Relaxed structures: Pm-3m TbMg(110) on Cmcm CaPtO3(110)

2 cells of TbMg(110) on 1 of CaPtO3(110), with [1-10] along [1-10]; the film is strained by −2.9% and −3.5% in the plane and +1.2% along its normal. The learned potential PET-MAD placed the film on the substrate, for up to three pairs of terminations. DFT then relaxed up to 6 Å on each side of the interface, with the rest of the substrate held and the rest of the film rigid, and the same atoms of each slab alone.

The interface (16 Ca, 10 Mg, 48 O, 16 Pt and 10 Tb atoms), relaxed in r2SCAN+rVV10:
100
Lattice="5.169 0 0 0 7.3569 0 0 0 50.4" pbc="T T F"
O 0.733 0.928 7.157
O 3.147 4.321 7.714
Ca 4.322 2.398 7.826
O 0.853 5.71 8.412
Pt 1.425 0.264 8.776
Pt 1.645 3.95 8.841
O 2.377 2.01 8.95
Ca 4.006 5.598 9.432
O 5.011 3.416 9.905
O 5.018 0.347 9.982
O 2.223 3.99 10.745
O 2.263 7.033 10.676
Ca 3.392 1.832 11.014
O 4.973 5.515 11.542
Pt 0.545 3.674 11.814
Pt 0.584 7.351 11.824
O 1.341 1.837 12.05
Ca 2.92 5.553 12.523
O 4.042 0.347 12.917
O 4.042 3.331 12.917
O 1.294 4.026 13.689
O 1.294 7.009 13.689
Ca 2.44 1.839 14.055
O 3.996 5.518 14.551
Pt 4.775 0 14.8
Pt 4.775 3.679 14.8
O 0.385 1.839 15.048
Ca 1.94 5.518 15.545
O 3.087 0.347 15.91
O 3.087 3.331 15.91
O 0.339 4.026 16.683
O 0.339 7.009 16.683
Ca 1.485 1.839 17.048
O 3.041 5.518 17.545
Pt 3.82 0 17.793
Pt 3.82 3.679 17.793
O 4.599 1.839 18.042
Ca 0.986 5.518 18.538
O 2.132 0.347 18.904
O 2.132 3.331 18.904
O 4.553 4.026 19.676
O 4.553 7.009 19.676
Ca 0.53 1.839 20.042
O 2.086 5.518 20.538
Pt 2.865 0 20.787
Pt 2.865 3.679 20.787
O 3.644 1.839 21.035
Ca 0.03 5.518 21.531
O 1.177 0.347 21.897
O 1.177 3.331 21.897
O 3.598 4.026 22.669
O 3.598 7.009 22.669
Ca 4.744 1.839 23.035
O 1.131 5.518 23.531
Pt 1.91 0 23.78
Pt 1.91 3.679 23.78
O 2.689 1.839 24.028
Ca 4.245 5.518 24.525
O 0.222 0.347 24.89
O 0.222 3.331 24.89
O 2.653 6.992 25.642
O 2.626 4.016 25.662
Ca 3.793 1.806 26.013
O 0.211 5.498 26.513
Pt 0.922 3.637 26.772
Pt 0.967 7.344 26.775
O 1.711 1.817 27.008
Ca 3.398 5.528 27.44
O 4.347 3.298 27.789
O 4.474 0.333 27.887
O 1.831 6.982 28.553
O 1.627 3.861 28.695
Ca 2.839 1.754 28.915
O 4.355 5.485 29.868
Pt 0.067 3.584 29.967
Ca 2.117 5.497 30.041
Pt 5.151 7.344 30.16
O 0.894 1.785 30.573
O 3.552 3.316 31.15
Mg 1.884 3.322 32.169
Tb 4.466 5.31 32.159
Tb 4.533 1.713 32.303
Mg 1.813 7.335 32.436
O 2.12 5.354 32.459
Tb 1.965 5.289 34.797
Tb 1.952 1.654 35.133
Mg 4.543 3.494 35.1
Mg 4.566 7.15 35.061
Tb 4.511 1.647 37.793
Mg 1.926 3.486 37.793
Tb 4.511 5.325 37.793
Mg 1.926 7.165 37.793
Tb 1.927 1.645 40.545
Mg 4.516 3.486 40.458
Tb 1.927 5.324 40.545
Mg 4.516 7.165 40.458
Tb 4.509 1.65 43.109
Tb 4.509 5.329 43.109
Mg 1.923 3.489 43.249
Mg 1.923 7.168 43.249

The strained slab of Pm-3m TbMg(110) alone (10 Mg and 10 Tb atoms), relaxed in r2SCAN+rVV10:
20
Lattice="5.169 0 0 0 7.3569 0 0 0 24" pbc="T T F"
Mg 1.901 3.467 6.332
Mg 1.901 7.145 6.332
Tb 4.485 1.628 6.793
Tb 4.485 5.306 6.793
Tb 1.901 1.627 9.151
Tb 1.901 5.306 9.151
Mg 4.486 3.467 9.412
Mg 4.486 7.145 9.412
Tb 4.484 1.627 12.007
Mg 1.9 3.466 12.007
Tb 4.484 5.306 12.007
Mg 1.9 7.145 12.007
Mg 4.489 3.467 14.672
Mg 4.489 7.145 14.672
Tb 1.901 1.626 14.759
Tb 1.901 5.304 14.759
Tb 4.483 1.631 17.322
Tb 4.483 5.309 17.322
Mg 1.897 3.469 17.463
Mg 1.897 7.148 17.463

The interface (16 Ca, 10 Mg, 48 O, 16 Pt and 10 Tb atoms), relaxed in r2SCAN+rVV10:
100
Lattice="5.169 0 0 0 7.3569 0 0 0 50.4" pbc="T T F"
O 3.294 3.848 7.355
O 3.296 7.208 7.355
Ca 4.43 1.849 7.777
O 1.185 5.524 8.071
Pt 1.821 3.723 8.532
Pt 1.823 7.325 8.531
O 2.482 1.846 8.828
Ca 4.245 5.526 8.8
O 5.115 0.323 9.573
O 5.117 3.361 9.572
O 2.249 3.976 10.454
O 2.246 7.058 10.453
Ca 3.471 1.84 10.815
O 4.982 5.518 11.126
Pt 0.562 3.679 11.489
Pt 0.561 7.355 11.489
O 1.331 1.838 11.764
Ca 2.967 5.518 12.185
O 4.042 0.347 12.604
O 4.042 3.331 12.604
O 1.294 4.026 13.377
O 1.294 7.009 13.377
Ca 2.44 1.839 13.742
O 3.996 5.518 14.239
Pt 4.775 0 14.487
Pt 4.775 3.679 14.487
O 0.385 1.839 14.736
Ca 1.94 5.518 15.232
O 3.087 0.347 15.598
O 3.087 3.331 15.598
O 0.339 4.026 16.37
O 0.339 7.009 16.37
Ca 1.485 1.839 16.736
O 3.041 5.518 17.232
Pt 3.82 0 17.481
Pt 3.82 3.679 17.481
O 4.599 1.839 17.729
Ca 0.986 5.518 18.225
O 2.132 0.347 18.591
O 2.132 3.331 18.591
O 4.553 4.026 19.363
O 4.553 7.009 19.363
Ca 0.53 1.839 19.729
O 2.086 5.518 20.225
Pt 2.865 0 20.474
Pt 2.865 3.679 20.474
O 3.644 1.839 20.723
Ca 0.03 5.518 21.219
O 1.177 0.347 21.584
O 1.177 3.331 21.584
O 3.598 4.026 22.357
O 3.598 7.009 22.357
Ca 4.744 1.839 22.722
O 1.131 5.518 23.219
Pt 1.91 0 23.467
Pt 1.91 3.679 23.467
O 2.689 1.839 23.716
Ca 4.245 5.518 24.212
O 0.222 0.347 24.578
O 0.222 3.331 24.578
O 2.635 4.032 25.341
O 2.635 7.003 25.341
Ca 3.771 1.839 25.69
O 0.195 5.518 26.195
Pt 0.932 0.013 26.458
Pt 0.932 3.666 26.458
O 1.696 1.84 26.72
Ca 3.371 5.518 27.111
O 4.37 0.358 27.457
O 4.37 3.321 27.458
O 1.694 3.962 28.36
O 1.694 7.075 28.361
Ca 2.899 1.84 28.596
O 4.54 5.519 29.426
Pt 0.175 0 29.682
Pt 0.174 3.681 29.682
Ca 2.337 5.519 29.843
O 1.006 1.841 30.134
O 3.726 0.067 31.05
O 3.726 3.616 31.051
Tb 4.769 1.841 31.903
Tb 4.699 5.52 31.903
Mg 2.187 0.066 32.383
Mg 2.187 3.617 32.385
Mg 4.455 0.015 34.844
Mg 4.456 3.67 34.844
Tb 1.879 5.521 34.904
Tb 1.877 1.842 35.018
Mg 1.894 0.003 37.678
Tb 4.479 1.842 37.678
Mg 1.894 3.681 37.678
Tb 4.479 5.521 37.678
Mg 4.484 0.003 40.344
Mg 4.484 3.682 40.344
Tb 1.895 1.841 40.431
Tb 1.895 5.519 40.431
Tb 4.478 1.845 42.994
Tb 4.478 5.524 42.994
Mg 1.892 0.006 43.134
Mg 1.892 3.684 43.134
